Relaxed structures: F-43m GaP(100) on P4/nmm LaCuOSe(101)

8 cells of GaP(100) on 3 of LaCuOSe(101), with [001] along [1-1-1]; the film is strained by +3.7% and −4.6% in the plane and +0.7% along its normal. The learned potential PET-MAD placed the film on the substrate, for up to three pairs of terminations. DFT then relaxed up to 6 Å on each side of the interface, with the rest of the substrate held and the rest of the film rigid, and the same atoms of each slab alone.

The interface (30 Cu, 56 Ga, 30 La, 30 O, 56 P and 30 Se atoms), relaxed in r2SCAN+rVV10:
232
Lattice="4.0426 9.6371 0 -12.1277 0 0 0 0 50.4" pbc="T T F"
La -8.082 8.889 7.033
La -4.039 8.889 7.033
La 0.003 8.889 7.033
O -6.06 7.917 7.286
O -2.018 7.917 7.286
O 2.025 7.917 7.286
Se -10.1 1.628 7.773
Se -6.058 1.628 7.773
Se -2.015 1.628 7.773
Cu -8.078 2.868 7.965
Cu -4.036 2.868 7.965
Cu 0.007 2.868 7.965
Se -8.082 5.173 8.525
Se -4.039 5.173 8.525
Se 0.003 5.173 8.525
O -8.082 8.547 9.205
O -4.039 8.547 9.205
O 0.003 8.547 9.205
Cu -10.102 3.904 9.268
Cu -6.06 3.904 9.268
Cu -2.017 3.904 9.268
La -6.063 7.362 9.663
La -2.021 7.362 9.663
La 2.022 7.362 9.663
La -8.085 0.87 10.565
La -4.043 0.87 10.565
La 0 0.87 10.565
Cu -8.077 4.587 10.948
Cu -4.034 4.587 10.948
Cu 0.009 4.587 10.948
O -6.062 9.367 11.018
O -2.02 9.367 11.018
O 2.023 9.367 11.018
Se -10.101 3.224 11.646
Se -6.058 3.224 11.646
Se -2.015 3.224 11.646
Se -8.085 6.732 12.243
Se -4.043 6.732 12.243
Se 0 6.732 12.243
O -8.085 0.579 12.859
O -4.043 0.579 12.859
O 0 0.579 12.859
Cu -6.064 5.398 12.859
Cu -2.021 5.398 12.859
Cu 2.021 5.398 12.859
La -6.064 9.095 13.378
La -2.021 9.095 13.378
La 2.021 9.095 13.378
La -8.085 2.549 14.176
La -4.043 2.549 14.176
La 0 2.549 14.176
O -10.106 1.427 14.694
O -6.064 1.427 14.694
O -2.021 1.427 14.694
Cu -8.085 6.246 14.694
Cu -4.043 6.246 14.694
Cu 0 6.246 14.694
Se -6.064 4.911 15.311
Se -2.021 4.911 15.311
Se 2.021 4.911 15.311
Se -8.085 8.428 15.912
Se -4.043 8.428 15.912
Se 0 8.428 15.912
O -8.085 2.275 16.529
O -4.043 2.275 16.529
O 0 2.275 16.529
Cu -6.064 7.093 16.529
Cu -2.021 7.093 16.529
Cu 2.021 7.093 16.529
La -10.106 1.153 17.047
La -6.064 1.153 17.047
La -2.021 1.153 17.047
La -8.085 4.244 17.846
La -4.043 4.244 17.846
La 0 4.244 17.846
O -10.106 3.123 18.364
O -6.064 3.123 18.364
O -2.021 3.123 18.364
Cu -8.085 7.941 18.364
Cu -4.043 7.941 18.364
Cu 0 7.941 18.364
Se -6.064 6.607 18.981
Se -2.021 6.607 18.981
Se 2.021 6.607 18.981
Se -8.083 0.43 19.63
Se -4.045 0.462 19.618
Se 0.007 0.458 19.596
Cu -2.005 8.802 20.101
O 0.018 3.918 20.198
O -8.072 4.008 20.178
O -4.07 3.998 20.19
Cu 2.008 8.746 20.328
Cu -6.068 8.72 20.354
La -10.077 2.801 20.667
La -2.041 2.83 20.668
La -6.069 2.91 20.75
La 0.036 5.934 21.535
La -8.141 5.966 21.536
La -4.034 5.98 21.533
O -2.028 4.833 21.875
O -10.051 4.744 21.987
Cu -8.098 9.363 21.97
Cu -3.876 9.414 22.011
Cu -0.057 9.432 22.016
O -6.139 4.909 22.151
Se 2.008 8.136 22.726
Se -6.056 8.134 22.759
Se -1.966 8.187 23.049
Se -8.011 2.119 23.178
Se -3.992 2.138 23.272
Cu -9.917 0.745 23.369
Cu -2.084 0.759 23.395
Cu -6 0.9 23.382
Se 0.065 1.869 23.444
O -0.011 5.258 23.708
O -3.919 5.552 23.844
La -2.008 4.365 24.136
La -10.223 4.181 24.221
O -8.386 5.616 24.279
La -5.997 5.217 24.472
Ga -1.998 8.617 25.636
Ga -8.893 6.402 25.926
Ga -11.226 1.341 25.969
P -0.046 9.399 26.542
P -9.225 2.174 26.647
P -3.97 7.941 26.573
P 1.203 5.669 26.745
P -1.047 0.635 26.767
P -6.093 3.181 26.795
P -6.995 7.109 26.855
Ga -3.997 3.76 27.024
P -1.97 4.566 27.088
Ga -8.578 0.205 27.985
Ga 0.505 7.573 28.029
Ga -5.077 1.253 28.089
Ga -10.096 3.882 28.119
Ga -1.402 2.501 28.233
Ga -6.609 5.146 28.193
Ga -3.022 6.481 28.194
Ga -8.07 8.726 28.23
P -6.863 0.829 29.503
P -3.313 2.017 29.523
P -1.199 6.952 29.546
P 2.257 8.066 29.543
P -6.258 9.339 29.539
P 0.308 3.268 29.587
P -8.346 4.469 29.566
P -4.779 5.708 29.562
Ga -2.51 0.226 30.881
Ga -11.076 1.464 30.893
Ga -7.56 2.657 30.862
Ga -4.023 3.867 30.87
Ga -0.497 5.099 30.866
Ga -9.095 6.283 30.881
Ga -5.552 7.521 30.879
Ga -2.01 8.712 30.88
P -0.743 0.866 32.281
P -9.333 2.07 32.281
P -5.796 3.275 32.281
P -2.259 4.479 32.281
P 1.279 5.684 32.281
P -7.312 6.889 32.281
P -3.774 8.093 32.281
P -0.237 9.298 32.281
Ga -8.575 0.263 33.616
Ga -5.038 1.468 33.616
Ga -1.501 2.672 33.616
Ga -10.091 3.877 33.616
Ga -6.554 5.082 33.616
Ga -3.017 6.286 33.616
Ga 0.52 7.491 33.616
Ga -8.07 8.696 33.616
P -6.806 0.866 35.017
P -3.269 2.07 35.017
P 0.268 3.275 35.017
P -8.322 4.479 35.017
P -4.785 5.684 35.017
P -1.248 6.889 35.017
P 2.289 8.093 35.017
P -6.301 9.298 35.017
Ga -2.512 0.263 36.352
Ga -11.102 1.468 36.352
Ga -7.565 2.672 36.352
Ga -4.028 3.877 36.352
Ga -0.49 5.082 36.352
Ga -9.081 6.286 36.352
Ga -5.544 7.491 36.352
Ga -2.006 8.696 36.352
P -0.743 0.866 37.753
P -9.333 2.07 37.753
P -5.796 3.275 37.753
P -2.259 4.479 37.753
P 1.279 5.684 37.753
P -7.312 6.889 37.753
P -3.774 8.093 37.753
P -0.237 9.298 37.753
Ga -8.574 0.264 39.086
Ga -5.038 1.467 39.081
Ga -1.499 2.674 39.086
Ga -10.091 3.876 39.081
Ga -6.552 5.083 39.086
Ga -3.017 6.286 39.081
Ga 0.522 7.492 39.086
Ga -8.07 8.695 39.081
P -6.808 0.871 40.48
P -3.268 2.062 40.478
P 0.267 3.281 40.48
P -8.321 4.471 40.478
P -4.787 5.69 40.48
P -1.246 6.88 40.478
P 2.288 8.099 40.48
P -6.3 9.29 40.478
Ga -11.104 1.467 41.818
Ga -4.029 3.877 41.818
Ga -9.083 6.286 41.818
Ga -2.008 8.695 41.818
Ga -2.513 0.261 41.855
Ga -7.566 2.67 41.855
Ga -0.492 5.08 41.855
Ga -5.545 7.489 41.855
P -0.809 1.081 43.324
P -9.271 1.854 43.324
P -5.862 3.49 43.324
P -2.196 4.264 43.324
P 1.212 5.899 43.324
P -7.25 6.673 43.324
P -3.841 8.309 43.324
P -0.175 9.082 43.324
Ga -5.04 1.468 43.427
Ga -10.093 3.877 43.427
Ga -3.019 6.287 43.427
Ga -8.072 8.696 43.427

The strained slab of F-43m GaP(100) alone (56 Ga and 56 P atoms), relaxed in r2SCAN+rVV10:
112
Lattice="4.0426 9.6371 0 -12.1277 0 0 0 0 30.24" pbc="T T F"
Ga -11.098 1.45 6.606
Ga -4.023 3.861 6.606
Ga -9.075 6.269 6.605
Ga -2.002 8.679 6.606
P -1.007 0.726 6.84
P -9.062 2.177 6.838
P -6.06 3.137 6.839
P -1.986 4.588 6.839
P 1.016 5.545 6.838
P -7.039 6.996 6.837
P -4.039 7.955 6.838
P 0.034 9.405 6.838
Ga -8.572 0.248 8.248
Ga -1.498 2.657 8.248
Ga -6.551 5.067 8.248
Ga 0.524 7.475 8.248
Ga -5.034 1.452 8.283
Ga -10.088 3.861 8.282
Ga -3.013 6.271 8.283
Ga -8.066 8.679 8.282
P -6.81 0.841 9.683
P -3.259 2.063 9.683
P 0.264 3.25 9.683
P -8.313 4.472 9.683
P -4.788 5.66 9.683
P -1.238 6.882 9.683
P 2.286 8.069 9.683
P -6.292 9.291 9.683
Ga -2.51 0.246 11.007
Ga -11.1 1.451 11.014
Ga -7.563 2.656 11.007
Ga -4.026 3.861 11.014
Ga -0.489 5.065 11.007
Ga -9.079 6.269 11.014
Ga -5.542 7.474 11.007
Ga -2.005 8.679 11.014
P -0.741 0.848 12.412
P -9.332 2.053 12.412
P -5.794 3.257 12.412
P -2.257 4.462 12.412
P 1.28 5.667 12.412
P -7.31 6.871 12.412
P -3.773 8.076 12.412
P -0.236 9.281 12.412
Ga -8.574 0.246 13.747
Ga -5.037 1.451 13.747
Ga -1.5 2.655 13.747
Ga -10.09 3.86 13.747
Ga -6.553 5.064 13.747
Ga -3.016 6.269 13.747
Ga 0.522 7.474 13.747
Ga -8.069 8.678 13.747
P -6.805 0.848 15.148
P -3.268 2.053 15.148
P 0.27 3.257 15.148
P -8.321 4.462 15.148
P -4.784 5.667 15.148
P -1.246 6.871 15.148
P 2.291 8.076 15.148
P -6.3 9.281 15.148
Ga -2.51 0.246 16.483
Ga -11.101 1.451 16.483
Ga -7.563 2.655 16.483
Ga -4.026 3.86 16.483
Ga -0.489 5.064 16.483
Ga -9.079 6.269 16.483
Ga -5.542 7.474 16.483
Ga -2.005 8.678 16.483
P -0.741 0.848 17.884
P -9.332 2.053 17.884
P -5.794 3.257 17.884
P -2.257 4.462 17.884
P 1.28 5.667 17.884
P -7.31 6.871 17.884
P -3.773 8.076 17.884
P -0.236 9.281 17.884
Ga -8.572 0.247 19.217
Ga -5.037 1.45 19.212
Ga -1.498 2.656 19.217
Ga -10.09 3.859 19.212
Ga -6.551 5.066 19.217
Ga -3.015 6.268 19.212
Ga 0.523 7.475 19.217
Ga -8.069 8.678 19.212
P -6.807 0.854 20.611
P -3.266 2.045 20.61
P 0.268 3.263 20.611
P -8.319 4.454 20.61
P -4.785 5.673 20.611
P -1.245 6.863 20.61
P 2.289 8.082 20.611
P -6.298 9.272 20.61
Ga -2.512 0.244 21.987
Ga -11.103 1.45 21.95
Ga -7.565 2.653 21.987
Ga -4.028 3.859 21.95
Ga -0.491 5.062 21.987
Ga -9.081 6.269 21.95
Ga -5.544 7.472 21.987
Ga -2.007 8.678 21.95
P -0.807 1.063 23.455
P -9.269 1.837 23.456
P -5.861 3.473 23.455
P -2.195 4.247 23.456
P 1.214 5.882 23.455
P -7.248 6.656 23.456
P -3.839 8.291 23.455
P -0.174 9.065 23.456
Ga -5.039 1.451 23.559
Ga -10.092 3.86 23.559
Ga -3.018 6.269 23.559
Ga -8.071 8.678 23.559

The interface (30 Cu, 56 Ga, 30 La, 30 O, 56 P and 30 Se atoms), relaxed in r2SCAN+rVV10:
232
Lattice="4.0426 9.6371 0 -12.1277 0 0 0 0 50.4" pbc="T T F"
Se -8.081 3.301 6.791
Se -4.038 3.301 6.791
Se 0.004 3.301 6.791
O -8.086 6.851 7.408
O -4.044 6.851 7.408
O -0.001 6.851 7.408
Cu -10.103 2.529 7.736
Cu -6.061 2.529 7.736
Cu -2.018 2.529 7.736
La -6.072 5.767 7.834
La -2.029 5.767 7.834
La 2.013 5.767 7.834
La -8.087 8.778 8.706
La -4.045 8.778 8.706
La -0.002 8.778 8.706
O -6.065 7.721 9.173
O -2.022 7.721 9.173
O 2.02 7.721 9.173
Cu -8.08 2.937 9.277
Cu -4.037 2.937 9.277
Cu 0.005 2.937 9.277
Se -10.101 1.472 9.899
Se -6.058 1.472 9.899
Se -2.016 1.472 9.899
Se -8.085 5.095 10.433
Se -4.042 5.095 10.433
Se 0 5.095 10.433
Cu -10.108 3.709 11.026
Cu -6.065 3.709 11.026
Cu -2.023 3.709 11.026
O -8.085 8.502 11.026
O -4.043 8.502 11.026
O 0 8.502 11.026
La -6.065 7.404 11.573
La -2.022 7.404 11.573
La 2.021 7.404 11.573
La -8.085 0.853 12.356
La -4.043 0.853 12.356
La 0 0.853 12.356
Cu -8.085 4.55 12.874
Cu -4.043 4.55 12.874
Cu 0 4.55 12.874
O -6.064 9.368 12.874
O -2.021 9.368 12.874
O 2.021 9.368 12.874
Se -10.106 3.215 13.491
Se -6.064 3.215 13.491
Se -2.021 3.215 13.491
Se -8.085 6.732 14.092
Se -4.043 6.732 14.092
Se 0 6.732 14.092
O -8.085 0.579 14.709
O -4.043 0.579 14.709
O 0 0.579 14.709
Cu -6.064 5.398 14.709
Cu -2.021 5.398 14.709
Cu 2.021 5.398 14.709
La -6.064 9.095 15.227
La -2.021 9.095 15.227
La 2.021 9.095 15.227
La -8.085 2.549 16.026
La -4.043 2.549 16.026
La 0 2.549 16.026
O -10.106 1.427 16.544
O -6.064 1.427 16.544
O -2.021 1.427 16.544
Cu -8.085 6.246 16.544
Cu -4.043 6.246 16.544
Cu 0 6.246 16.544
Se -6.064 4.911 17.161
Se -2.021 4.911 17.161
Se 2.021 4.911 17.161
Se -8.085 8.428 17.762
Se -4.043 8.428 17.762
Se 0 8.428 17.762
O -8.085 2.275 18.379
O -4.043 2.275 18.379
O 0 2.275 18.379
Cu -6.064 7.093 18.379
Cu -2.021 7.093 18.379
Cu 2.021 7.093 18.379
La -10.106 1.153 18.897
La -6.064 1.153 18.897
La -2.021 1.153 18.897
La -4.042 4.226 19.725
La 0.006 4.235 19.727
La -8.081 4.221 19.761
Cu -8.157 7.785 20.116
Cu -0.003 7.864 20.186
O -10.088 3.128 20.291
O -6.073 3.111 20.294
O -2.022 3.12 20.257
Cu -4.134 7.936 20.268
Se -6.046 6.439 20.762
Se -2.031 6.529 20.838
Se 2.006 6.482 20.864
Se -4.077 0.508 21.345
Se -0.028 0.497 21.28
Se -8.09 0.617 21.294
Cu 2.014 8.734 21.684
Cu -2.144 8.739 21.786
Cu -6.475 8.48 21.876
O 0.011 3.907 22.123
O -4.068 3.852 22.157
O -8.029 3.907 22.324
La -6.038 2.747 22.594
La -10.147 2.829 22.629
La -1.989 2.766 22.578
Cu -4.336 8.932 23.181
Cu -0.305 9.126 23.485
La -3.946 5.763 23.55
La -0.045 5.796 23.618
Cu 3.998 9.607 23.695
O -1.994 4.666 23.876
La -8.126 5.683 23.861
O 1.962 4.769 23.99
Se -6.271 8.132 24.207
Se 1.834 8.528 24.203
O -5.899 4.565 24.27
Se -2.316 8.281 24.328
Ga -0.05 1.749 25.254
Ga -5.682 4.67 26.181
Ga -3.141 9.583 26.348
Ga 1.771 7.476 26.425
P -3.636 5.495 26.787
P -5.275 0.96 26.913
P -0.248 6.596 26.855
P -7.676 4.095 27.004
P -5.222 9.06 27.006
P -8.272 7.903 27.065
P -1.353 2.037 27.213
P 0.787 2.795 27.221
Ga -0.805 8.558 28.247
Ga -2.832 3.766 28.273
Ga -4.388 7.243 28.305
Ga -9.932 1.173 28.435
Ga -6.418 2.469 28.356
Ga 0.576 4.952 28.362
Ga -7.925 6.013 28.424
Ga 2.865 9.609 28.438
P -4.591 3.077 29.706
P -2.578 7.888 29.685
P 0.96 9.091 29.71
P -8.162 1.871 29.784
P -1.132 4.313 29.799
P -9.732 5.441 29.766
P -6.11 6.61 29.773
P -11.639 0.592 29.903
Ga -7.396 0.035 31.075
Ga -3.856 1.26 31.065
Ga -0.327 2.467 31.103
Ga -8.918 3.667 31.104
Ga -5.344 4.839 31.099
Ga -1.851 6.128 31.101
Ga 1.691 7.278 31.084
Ga -6.855 8.395 31.132
P -5.623 0.645 32.5
P -2.086 1.85 32.5
P -10.676 3.054 32.5
P -7.139 4.259 32.5
P -3.602 5.464 32.5
P -0.065 6.668 32.5
P -8.655 7.873 32.5
P -5.118 9.078 32.5
Ga -1.328 0.043 33.835
Ga -9.919 1.248 33.835
Ga -6.382 2.452 33.835
Ga -2.844 3.657 33.835
Ga 0.693 4.862 33.835
Ga -7.897 6.066 33.835
Ga -4.36 7.271 33.835
Ga -0.823 8.475 33.835
P -11.687 0.645 35.236
P -8.15 1.85 35.236
P -4.612 3.054 35.236
P -1.075 4.259 35.236
P -9.666 5.464 35.236
P -6.128 6.668 35.236
P -2.591 7.873 35.236
P 0.946 9.078 35.236
Ga -7.392 0.043 36.571
Ga -3.855 1.248 36.571
Ga -0.318 2.452 36.571
Ga -8.908 3.657 36.571
Ga -5.371 4.862 36.571
Ga -1.834 6.066 36.571
Ga 1.704 7.271 36.571
Ga -6.887 8.475 36.571
P -5.623 0.645 37.972
P -2.086 1.85 37.972
P -10.676 3.054 37.972
P -7.139 4.259 37.972
P -3.602 5.464 37.972
P -0.065 6.668 37.972
P -8.655 7.873 37.972
P -5.118 9.078 37.972
Ga -1.328 0.042 39.3
Ga -9.917 1.249 39.305
Ga -6.381 2.451 39.3
Ga -2.843 3.658 39.305
Ga 0.693 4.861 39.3
Ga -7.896 6.067 39.305
Ga -4.36 7.27 39.3
Ga -0.821 8.476 39.305
P -11.685 0.637 40.698
P -8.151 1.856 40.699
P -4.611 3.046 40.698
P -1.077 4.265 40.699
P -9.664 5.455 40.698
P -6.13 6.674 40.699
P -2.59 7.865 40.698
P 0.945 9.084 40.699
Ga -7.394 0.042 42.038
Ga -0.32 2.452 42.038
Ga -5.373 4.861 42.038
Ga 1.702 7.27 42.038
Ga -3.857 1.245 42.075
Ga -8.91 3.655 42.075
Ga -1.835 6.064 42.075
Ga -6.888 8.473 42.075
P -5.561 0.429 43.544
P -2.152 2.065 43.543
P -10.614 2.839 43.544
P -7.205 4.474 43.543
P -3.54 5.248 43.544
P -0.131 6.884 43.543
P -8.593 7.657 43.544
P -5.184 9.293 43.543
Ga -1.33 0.043 43.647
Ga -6.384 2.452 43.647
Ga 0.691 4.862 43.647
Ga -4.362 7.271 43.647

The interface (30 Cu, 56 Ga, 30 La, 30 O, 56 P and 30 Se atoms), relaxed in r2SCAN+rVV10:
232
Lattice="4.0426 9.6371 0 -12.1277 0 0 0 0 51.2" pbc="T T F"
Se -8.081 3.301 6.554
Se -4.038 3.301 6.554
Se 0.004 3.301 6.554
O -8.086 6.851 7.171
O -4.044 6.851 7.171
O -0.001 6.851 7.171
Cu -10.103 2.529 7.499
Cu -6.061 2.529 7.499
Cu -2.018 2.529 7.499
La -6.072 5.767 7.597
La -2.029 5.767 7.597
La 2.013 5.767 7.597
La -8.087 8.778 8.469
La -4.045 8.778 8.469
La -0.002 8.778 8.469
O -6.065 7.721 8.936
O -2.022 7.721 8.936
O 2.02 7.721 8.936
Cu -8.08 2.937 9.04
Cu -4.037 2.937 9.04
Cu 0.005 2.937 9.04
Se -10.101 1.472 9.662
Se -6.058 1.472 9.662
Se -2.016 1.472 9.662
Se -8.085 5.095 10.196
Se -4.042 5.095 10.196
Se 0 5.095 10.196
Cu -10.108 3.709 10.789
Cu -6.065 3.709 10.789
Cu -2.023 3.709 10.789
O -8.085 8.502 10.789
O -4.043 8.502 10.789
O 0 8.502 10.789
La -6.065 7.404 11.336
La -2.022 7.404 11.336
La 2.021 7.404 11.336
La -8.085 0.853 12.119
La -4.043 0.853 12.119
La 0 0.853 12.119
Cu -8.085 4.55 12.637
Cu -4.043 4.55 12.637
Cu 0 4.55 12.637
O -6.064 9.368 12.637
O -2.021 9.368 12.637
O 2.021 9.368 12.637
Se -10.106 3.215 13.254
Se -6.064 3.215 13.254
Se -2.021 3.215 13.254
Se -8.085 6.732 13.855
Se -4.043 6.732 13.855
Se 0 6.732 13.855
O -8.085 0.579 14.472
O -4.043 0.579 14.472
O 0 0.579 14.472
Cu -6.064 5.398 14.472
Cu -2.021 5.398 14.472
Cu 2.021 5.398 14.472
La -6.064 9.095 14.99
La -2.021 9.095 14.99
La 2.021 9.095 14.99
La -8.085 2.549 15.788
La -4.043 2.549 15.788
La 0 2.549 15.788
O -10.106 1.427 16.307
O -6.064 1.427 16.307
O -2.021 1.427 16.307
Cu -8.085 6.246 16.307
Cu -4.043 6.246 16.307
Cu 0 6.246 16.307
Se -6.064 4.911 16.924
Se -2.021 4.911 16.924
Se 2.021 4.911 16.924
Se -8.085 8.428 17.525
Se -4.043 8.428 17.525
Se 0 8.428 17.525
O -8.085 2.275 18.142
O -4.043 2.275 18.142
O 0 2.275 18.142
Cu -6.064 7.093 18.142
Cu -2.021 7.093 18.142
Cu 2.021 7.093 18.142
La -10.106 1.153 18.66
La -6.064 1.153 18.66
La -2.021 1.153 18.66
La -8.099 4.242 19.447
La -4.041 4.225 19.469
La -0.004 4.216 19.529
Cu -8.139 7.911 19.919
Cu -0.038 7.909 19.939
Cu -3.999 7.955 19.947
O -10.111 3.091 19.962
O -6.071 3.093 19.992
O -2.024 3.091 20.022
Se -6.056 6.57 20.546
Se -2.033 6.542 20.575
Se 1.98 6.556 20.567
Se -4.067 0.556 21.179
Se 0.005 0.403 21.285
Cu -6.048 8.781 21.415
Cu -1.981 8.752 21.507
Cu 1.958 8.791 21.458
Se -8.088 0.371 21.648
O -8.077 3.949 21.754
O -4.073 3.944 21.816
O -0.007 3.898 21.894
La -10.083 2.841 22.372
La -2.021 2.865 22.411
La -6.103 2.969 22.37
La -8.146 6.032 23.033
La -4.027 5.881 23.136
Cu 0.002 9.065 23.262
O -9.988 4.847 23.421
O -6.198 5.03 23.358
O -2.081 4.802 23.525
La 0.035 5.698 23.536
Cu -0.251 0.492 23.811
Cu -4.259 9.281 24.096
Se -1.922 8.075 24.162
Se 2.067 8.57 24.256
P 0.797 2.015 25.018
Se -6.078 7.839 25.007
P -4.727 3.924 25.389
P -7.51 0.57 26.018
Ga -0.27 3.941 26.11
P 2.103 5.899 26.155
Ga -6.66 2.733 26.258
Ga -10.81 0.282 26.411
Ga -5.196 6.063 26.554
Ga -1.989 8.33 26.605
Ga -8.251 4.543 26.706
Ga 2.077 8.187 26.727
Ga -3.701 3.007 27.178
P -8.906 0.76 27.757
P 1.448 4.563 27.84
P -3.391 6.891 27.84
P 0.029 8.241 27.877
P -1.655 3.301 28.002
P 3.701 9.308 27.951
P -6.867 5.727 28.147
P -5.49 2.162 28.272
Ga -9.556 2.751 29.105
Ga -2.536 5.145 29.25
Ga -4.167 8.662 29.249
Ga -1.06 1.48 29.331
Ga 0.827 6.369 29.267
Ga -7.683 7.571 29.336
Ga -4.644 0.289 29.4
Ga -6.08 4.023 29.53
P 0.775 2.142 30.629
P -2.846 0.918 30.74
P -7.93 3.326 30.725
P -0.85 5.752 30.732
P 2.645 6.938 30.679
P -5.904 8.151 30.723
P -2.413 9.304 30.712
P -4.257 4.595 30.771
Ga -10.689 0.321 32.045
Ga -7.151 1.525 32.045
Ga -3.614 2.73 32.045
Ga -0.077 3.935 32.045
Ga -8.667 5.139 32.045
Ga -5.13 6.344 32.045
Ga -1.593 7.549 32.045
Ga 1.944 8.753 32.045
P -8.92 0.923 33.447
P -5.382 2.128 33.447
P -1.845 3.332 33.447
P 1.692 4.537 33.447
P -6.898 5.742 33.447
P -3.361 6.946 33.447
P 0.176 8.151 33.447
P 3.713 9.355 33.447
Ga -4.625 0.321 34.781
Ga -1.088 1.525 34.781
Ga -9.678 2.73 34.781
Ga -6.141 3.935 34.781
Ga -2.603 5.139 34.781
Ga 0.934 6.344 34.781
Ga -7.657 7.549 34.781
Ga -4.12 8.753 34.781
P -2.856 0.923 36.182
P 0.682 2.128 36.182
P -7.909 3.332 36.182
P -4.372 4.537 36.182
P -0.834 5.742 36.182
P 2.703 6.946 36.182
P -5.888 8.151 36.182
P -2.35 9.355 36.182
Ga -10.689 0.321 37.517
Ga -7.151 1.525 37.517
Ga -3.614 2.73 37.517
Ga -0.077 3.935 37.517
Ga -8.667 5.139 37.517
Ga -5.13 6.344 37.517
Ga -1.593 7.549 37.517
Ga 1.944 8.753 37.517
P -8.921 0.921 38.899
P -5.383 2.127 38.922
P -1.846 3.33 38.899
P 1.691 4.536 38.922
P -6.9 5.74 38.899
P -3.362 6.946 38.922
P 0.175 8.149 38.899
P 3.712 9.355 38.922
Ga -4.609 0.302 40.241
Ga -1.106 1.542 40.242
Ga -9.662 2.711 40.241
Ga -6.159 3.951 40.242
Ga -2.587 5.121 40.241
Ga 0.916 6.361 40.242
Ga -7.641 7.53 40.241
Ga -4.138 8.77 40.242
P 0.679 2.13 41.632
P -4.375 4.539 41.632
P 2.7 6.948 41.632
P -2.353 9.358 41.632
P -2.859 0.921 41.691
P -7.912 3.33 41.691
P -0.838 5.739 41.691
P -5.891 8.149 41.691
Ga -11.096 0.179 42.925
Ga -6.747 1.666 42.933
Ga -4.022 2.588 42.925
Ga 0.327 4.076 42.933
Ga -9.075 4.997 42.925
Ga -4.726 6.485 42.933
Ga -2.001 7.406 42.925
Ga 2.349 8.894 42.933
P -5.377 2.124 44.64
P 1.698 4.533 44.64
P -3.356 6.942 44.64
P 3.719 9.351 44.64

The strained slab of F-43m GaP(100) alone (56 Ga and 56 P atoms), relaxed in r2SCAN+rVV10:
112
Lattice="4.0426 9.6371 0 -12.1277 0 0 0 0 33.6" pbc="T T F"
P 0.565 2.094 6.956
P -4.49 4.503 6.956
P 2.584 6.912 6.955
P -2.469 9.322 6.954
Ga -10.953 0.778 8.637
Ga -7.012 1.045 8.635
Ga -3.879 3.188 8.637
Ga 0.063 3.454 8.637
Ga -8.932 5.597 8.636
Ga -4.991 5.864 8.637
Ga -1.857 8.007 8.636
Ga 2.083 8.273 8.636
P -8.984 0.916 9.912
P -1.91 3.325 9.913
P -6.964 5.734 9.913
P 0.111 8.143 9.912
P -5.444 2.11 10.003
P 1.631 4.52 10.003
P -3.421 6.929 10.002
P 3.652 9.338 10.002
Ga -4.665 0.301 11.314
Ga -1.181 1.517 11.304
Ga -9.718 2.71 11.314
Ga -6.234 3.926 11.305
Ga -2.644 5.12 11.314
Ga 0.841 6.336 11.305
Ga -7.697 7.529 11.314
Ga -4.213 8.745 11.304
P -2.921 0.91 12.724
P 0.612 2.113 12.7
P -7.974 3.319 12.723
P -4.441 4.522 12.7
P -0.899 5.729 12.724
P 2.634 6.932 12.7
P -5.953 8.138 12.724
P -2.419 9.341 12.7
Ga -10.755 0.307 14.041
Ga -7.218 1.512 14.041
Ga -3.681 2.716 14.041
Ga -0.143 3.921 14.041
Ga -8.734 5.125 14.041
Ga -5.197 6.33 14.041
Ga -1.659 7.535 14.041
Ga 1.878 8.739 14.041
P -8.986 0.909 15.442
P -5.449 2.114 15.442
P -1.912 3.318 15.442
P 1.626 4.523 15.442
P -6.965 5.728 15.442
P -3.428 6.932 15.442
P 0.11 8.137 15.442
P 3.647 9.342 15.442
Ga -4.691 0.307 16.777
Ga -1.154 1.512 16.777
Ga -9.745 2.716 16.777
Ga -6.207 3.921 16.777
Ga -2.67 5.125 16.777
Ga 0.867 6.33 16.777
Ga -7.723 7.535 16.777
Ga -4.186 8.739 16.777
P -2.922 0.909 18.178
P 0.615 2.114 18.178
P -7.975 3.318 18.178
P -4.438 4.523 18.178
P -0.901 5.728 18.178
P 2.636 6.932 18.178
P -5.954 8.137 18.178
P -2.417 9.342 18.178
Ga -10.755 0.307 19.513
Ga -7.218 1.512 19.513
Ga -3.681 2.716 19.513
Ga -0.143 3.921 19.513
Ga -8.734 5.125 19.513
Ga -5.197 6.33 19.513
Ga -1.659 7.535 19.513
Ga 1.878 8.739 19.513
P -8.988 0.907 20.895
P -5.45 2.113 20.918
P -1.913 3.317 20.895
P 1.624 4.522 20.918
P -6.966 5.726 20.895
P -3.429 6.932 20.918
P 0.108 8.135 20.895
P 3.646 9.341 20.918
Ga -4.675 0.288 22.236
Ga -1.172 1.528 22.238
Ga -9.729 2.697 22.236
Ga -6.226 3.937 22.238
Ga -2.654 5.107 22.236
Ga 0.849 6.347 22.238
Ga -7.707 7.516 22.236
Ga -4.204 8.756 22.238
P 0.612 2.116 23.628
P -4.441 4.525 23.628
P 2.633 6.935 23.628
P -2.42 9.344 23.628
P -2.925 0.907 23.686
P -7.979 3.316 23.686
P -0.904 5.725 23.686
P -5.957 8.135 23.686
Ga -11.163 0.165 24.92
Ga -6.814 1.652 24.928
Ga -4.088 2.574 24.92
Ga 0.261 4.062 24.928
Ga -9.142 4.983 24.92
Ga -4.793 6.471 24.928
Ga -2.067 7.393 24.92
Ga 2.282 8.88 24.928
P -5.444 2.11 26.636
P 1.631 4.519 26.636
P -3.422 6.928 26.636
P 3.652 9.338 26.636
